Relaxed surfaces of GeTe2Sr4 (I-42d)

Miller indices refer to the conventional cell with roughly a = 9.8 Å, c = 10.1 Å. A slab's termination, or an adsorbate's site, needn't be the most stable one. Unless it was free, the lattice is the bulk crystal's, which may come from another functional.

A (100) slab (6 Ge, 24 Sr and 12 Te atoms), relaxed in r2SCAN with the first 18 atoms held:
42
Lattice="9.7941 0 0 0 10.0855 0 0 0 30.0912" pbc="T T F"
Sr 9.163 0.445 12.597
Sr 5.528 2.076 12.597
Te 8.716 3.782 13.189
Te 5.976 8.825 13.189
Sr 5.528 5.488 13.781
Sr 9.163 7.119 13.781
Te 2.449 6.303 14.559
Sr 1.856 2.966 15.007
Sr 3.041 9.641 15.007
Ge 0 0 15.638
Ge 4.897 2.521 15.638
Sr 7.938 2.966 16.268
Sr 6.753 9.641 16.268
Te 7.346 6.303 16.716
Sr 4.266 5.488 17.494
Sr 0.631 7.119 17.494
Te 1.079 3.782 18.086
Te 3.818 8.825 18.086
Te 1.125 3.367 8.317
Te 3.775 9.244 8.317
Sr 2.449 6.306 8.359
Sr 0.667 0.145 9.017
Sr 4.235 2.382 9.014
Te 7.346 1.261 9.828
Sr 8.049 4.509 9.983
Sr 6.645 8.099 9.981
Ge 4.836 5.227 10.574
Ge 0.066 7.382 10.576
Sr 1.827 4.519 11.463
Sr 3.073 8.088 11.46
Te 2.45 1.261 11.946
Sr 4.141 1.939 18.566
Sr 0.457 0.471 18.964
Te 7.214 1.5 19.732
Sr 7.921 4.849 19.726
Sr 6.831 8.209 20.228
Ge 0.015 7.314 20.475
Ge 4.893 5.56 20.677
Sr 1.885 4.691 21.066
Sr 2.851 8.211 21.161
Te 2.631 1.418 21.572
Sr 5.378 2.965 22.135

A (001) slab (6 Ge, 24 Sr and 12 Te atoms), relaxed in r2SCAN:
42
Lattice="9.7941 0 0 0 9.7941 0 0 0 30.5283" pbc="T T F"
Te 7.516 6.13 7.725
Sr 0.656 7.098 8.494
Sr 8.788 3.173 8.578
Ge 0.007 0.243 9.282
Sr 6.943 9.072 9.29
Sr 2.916 0.689 9.64
Te 5.788 2.386 10.066
Te 3.834 7.445 10.109
Sr 6.773 5.552 10.89
Sr 3.154 4.406 11.137
Ge 0.065 4.922 11.38
Sr 9.231 1.887 11.933
Sr 0.633 7.988 11.98
Te 7.342 8.717 12.748
Te 2.476 1.11 12.877
Sr 5.573 1.884 13.505
Sr 4.279 7.965 13.534
Ge 4.885 4.92 13.929
Sr 1.845 4.268 14.432
Sr 7.9 5.544 14.414
Te 8.679 2.449 15.264
Te 1.057 7.346 15.264
Sr 1.845 0.629 16.096
Sr 7.9 9.147 16.114
Ge 4.885 9.771 16.6
Sr 5.573 3.013 17.023
Sr 4.279 6.726 16.994
Te 2.476 3.788 17.652
Te 7.342 5.974 17.781
Sr 0.633 6.704 18.548
Sr 9.231 3.01 18.595
Ge 0.065 9.769 19.148
Sr 3.154 0.491 19.391
Sr 6.773 9.14 19.638
Te 3.834 7.246 20.419
Te 5.788 2.511 20.462
Sr 2.916 4.208 20.889
Ge 0.007 4.654 21.246
Sr 6.943 5.619 21.239
Sr 8.788 1.724 21.95
Sr 0.656 7.593 22.034
Te 7.516 8.561 22.803

A (100) slab (6 Ge, 24 Sr and 12 Te atoms), relaxed in r2SCAN with the first 17 atoms held:
42
Lattice="9.7941 0 0 0 10.0855 0 0 0 29.6433" pbc="T T F"
Te 7.346 1.261 12.149
Sr 7.938 4.598 12.597
Sr 6.753 8.009 12.597
Ge 4.897 5.043 13.228
Ge 0 7.564 13.228
Sr 1.856 4.598 13.858
Sr 3.041 8.009 13.858
Te 2.449 1.261 14.306
Sr 9.163 0.445 15.084
Sr 5.528 2.076 15.084
Te 8.716 3.782 15.676
Te 5.976 8.825 15.676
Sr 5.528 5.488 16.268
Sr 9.163 7.119 16.268
Te 2.449 6.303 17.046
Sr 1.856 2.966 17.494
Sr 3.041 9.641 17.494
Sr 1.903 2.897 7.8
Sr 2.994 9.71 7.8
Ge 0.096 0.394 8.377
Ge 4.801 2.127 8.377
Sr 7.758 3.021 8.836
Sr 6.934 9.586 8.836
Te 7.346 6.303 9.477
Sr 4.357 5.389 10.217
Sr 0.54 7.218 10.217
Te 1.135 3.965 10.724
Te 3.762 8.642 10.724
Sr 0.634 0.587 11.394
Sr 4.264 1.935 11.394
Ge 4.886 2.541 18.092
Ge 0.011 10.066 18.092
Sr 7.86 3.04 18.909
Sr 6.831 9.567 18.909
Te 7.346 6.303 19.108
Sr 4.262 5.502 19.809
Sr 0.635 7.105 19.809
Te 1.539 3.917 20.776
Te 3.358 8.69 20.776
Sr 0.56 0.789 20.979
Sr 4.337 1.732 20.979
Te 7.346 1.261 21.711

A (101) slab (8 Ge, 32 Sr and 16 Te atoms), relaxed in r2SCAN with the first 26 atoms held:
56
Lattice="8.5669 0 0 2.6302 16.0724 0 0 0 29.4525" pbc="T T F"
Sr 7.183 3.226 11.949
Sr 4.215 11.263 11.949
Ge 0.977 5.288 12.091
Ge 6.576 13.324 12.091
Sr 7.097 7.761 12.826
Sr 4.129 15.797 12.826
Sr 2.814 7.714 12.854
Sr 8.412 15.75 12.854
Sr 2.616 3.377 13.963
Te 5.301 5.259 13.952
Sr 8.215 11.413 13.963
Te 2.333 13.295 13.952
Te 8.019 1.696 14.726
Te 5.05 9.733 14.726
Te 3.735 0.382 15.5
Sr 8.499 5.247 15.49
Te 9.334 8.418 15.5
Sr 5.53 13.284 15.49
Sr 5.46 2.933 16.626
Sr 3.932 6.935 16.599
Sr 2.492 10.969 16.626
Sr 9.53 14.971 16.599
Ge 2.292 4.371 17.361
Ge 7.891 12.408 17.361
Sr 1.176 1.443 17.504
Sr 6.775 9.479 17.504
Te 2.195 5.956 7.716
Sr 3.156 8.963 8.533
Te 3.832 12.164 8.529
Te 6.694 4.121 8.636
Sr 6.056 1.116 8.711
Sr 1.186 3.198 9.467
Sr 8.22 6.799 9.541
Sr 5.087 14.877 9.614
Sr 6.746 10.896 9.655
Sr 4.16 5.443 10.248
Ge 8.257 0.227 10.445
Ge 5.312 8.383 10.526
Sr 9.879 13.324 10.473
Te 3.833 1.78 11.054
Te 9.564 9.917 11.06
Te 3.631 13.959 18.296
Te 6.608 5.936 18.448
Sr 6.815 15.513 18.911
Ge 6.63 1.41 18.981
Ge 3.6 9.529 18.981
Sr 1.245 7.405 19.275
Sr 9.819 11.544 19.83
Sr 5.545 11.752 19.799
Sr 4.174 3.673 19.926
Sr 8.79 3.806 19.987
Sr 10.788 15.714 20.729
Te 2.265 1.207 20.841
Sr 4.961 7.677 20.929
Te 7.659 9.506 20.914
Te 2.459 5.722 21.751

A (112) slab (6 Ge, 24 Sr and 12 Te atoms), relaxed in r2SCAN with the first 16 atoms held:
42
Lattice="8.5669 0 0 0 13.851 0 0 0 27.6297" pbc="T T F"
Sr 7.113 4.329 11.777
Sr 2.83 6.059 11.777
Sr 1.585 1.759 11.971
Sr 5.868 8.63 11.971
Ge 3.945 3.463 13.139
Ge 8.229 6.925 13.139
Te 6.704 11.357 13.588
Te 2.42 12.882 13.588
Sr 5.585 0.867 13.783
Sr 1.301 9.521 13.783
Te 8.27 2.494 14.729
Te 3.986 7.894 14.729
Sr 1.499 5.221 15.027
Sr 5.782 5.167 15.027
Sr 4.145 11.255 15.853
Sr 8.428 12.984 15.853
Sr 5.499 13.02 7.925
Sr 0.655 1.659 8.097
Sr 4.428 8.76 8.196
Ge 6.633 10.414 9.191
Ge 2.84 0.091 9.266
Te 1.161 4.469 9.464
Te 5.423 6.026 9.505
Sr 8.377 7.639 9.679
Sr 4.233 2.871 9.809
Te 6.999 1.021 10.452
Sr 0.386 12.019 10.466
Te 2.514 9.316 10.696
Sr 4.471 12.017 11.113
Sr 2.915 1.707 16.134
Sr 7.198 8.643 16.429
Ge 1.022 10.547 17.234
Ge 5.296 13.769 17.153
Te 3.942 4.572 17.709
Sr 6.696 2.501 17.781
Sr 2.586 7.965 17.813
Te 8.242 5.756 17.865
Te 5.082 9.646 18.923
Te 0.79 0.944 19.024
Sr 7.247 11.986 18.989
Sr 3.014 12.301 18.977
Sr 1.585 3.946 19.555

A (103) slab (8 Ge, 32 Sr and 16 Te atoms), relaxed in r2SCAN with the first 25 atoms held:
56
Lattice="9.7941 0 0 4.8971 15.5325 0 0 0 28.5501" pbc="T T F"
Te 7.346 0.072 12.335
Ge 4.897 4.093 12.288
Sr 1.856 4.834 12.504
Sr 7.938 9.995 12.457
Sr 4.266 12.564 12.516
Te 8.716 6.818 12.685
Sr 4.266 1.073 12.854
Sr 7.938 3.641 12.913
Sr 11.651 8.802 12.867
Te 7.346 13.564 13.035
Ge 4.897 9.543 13.083
Sr 10.425 13.093 14.059
Te 1.079 2.186 14.275
Sr 5.528 6.812 14.491
Te 2.449 6.341 15.515
Ge 9.794 10.362 15.467
Sr 7.938 0.732 15.637
Sr 4.266 3.3 15.696
Sr 6.753 11.103 15.683
Te 13.613 13.087 15.865
Sr 9.163 7.342 16.034
Sr 6.753 15.071 16.046
Sr 12.835 9.91 16.093
Te 7.346 4.301 16.215
Ge 4.897 0.28 16.262
Sr 0.786 0.576 7.897
Te 4.013 0.508 9.101
Te 7.282 9.175 9.136
Ge 4.885 13.547 9.318
Sr 3.036 3.81 9.38
Sr 9.279 6.412 9.453
Sr 11.754 14.072 9.472
Sr 4.17 10.337 9.605
Sr 7.744 12.687 9.702
Ge 9.793 3.209 9.837
Te 2.566 7.147 9.754
Sr 6.733 2.446 9.883
Sr 5.546 7.043 11.006
Te 10.823 11.456 10.97
Sr 0.61 0.499 11.427
Sr 10.419 3.898 17.13
Te 5.97 8.385 17.43
Sr 10.448 13.005 17.776
Ge 10.013 1.199 18.567
Te 7.298 12.653 18.61
Sr 6.88 1.765 18.913
Sr 2.875 7.192 18.897
Sr 9.089 9.575 18.943
Sr 6.865 5.81 19.068
Ge 9.789 6.331 19.196
Sr 3.295 0.381 19.256
Te 4.067 3.928 19.296
Te 12.235 10.505 19.276
Sr 14.014 13.686 19.326
Te 11.042 14.713 20.529
Sr 10.719 3.702 20.571

A (211) slab (6 Ge, 24 Sr and 12 Te atoms), relaxed in r2SCAN with the first 17 atoms held:
42
Lattice="8.5669 0 0 0.3381 14.0545 0 0 0 27.0811" pbc="T T F"
Sr 3.676 1.395 11.346
Sr 5.399 6.066 11.718
Sr 1.329 13.066 11.733
Te 6.873 0.636 12.683
Te 2.84 4.146 12.922
Sr 1.116 6.919 13.222
Ge 4.283 8.532 13.305
Te 8.526 10.392 13.365
Sr 5.329 11.929 13.402
Te 7.124 4.898 14.25
Ge 2.968 13.785 14.309
Sr 0.794 2.213 14.862
Sr 5.077 2.24 14.909
Sr 2.644 10.371 15.247
Sr 6.644 8.354 15.364
Sr 8.368 13.026 15.735
Sr 3.959 5.971 15.751
Sr 2.591 13.362 7.984
Sr 7.036 5.775 8.063
Te 4.475 7.485 8.692
Te 0.295 11.373 8.922
Sr 6.995 0.268 9.228
Sr 2.493 4.762 9.261
Te 5.495 3.27 9.37
Ge 1.231 1.651 9.465
Te 4.608 12.208 10.191
Ge 8.657 6.672 10.384
Sr 2.403 9.18 10.467
Sr 6.767 9.346 10.484
Sr 8.221 3.511 11.281
Te 1.323 7.674 16.782
Te 5.843 11.055 17.038
Sr 4.16 13.803 17.262
Ge 6.73 1.682 17.398
Sr 8.145 4.895 17.351
Te 2.435 3.036 17.658
Ge 5.848 6.749 18.326
Sr 3.788 8.96 18.616
Te 1.639 11.74 18.573
Sr 7.858 9.145 18.807
Sr 0.378 0.872 19.111
Sr 5.137 3.793 19.135
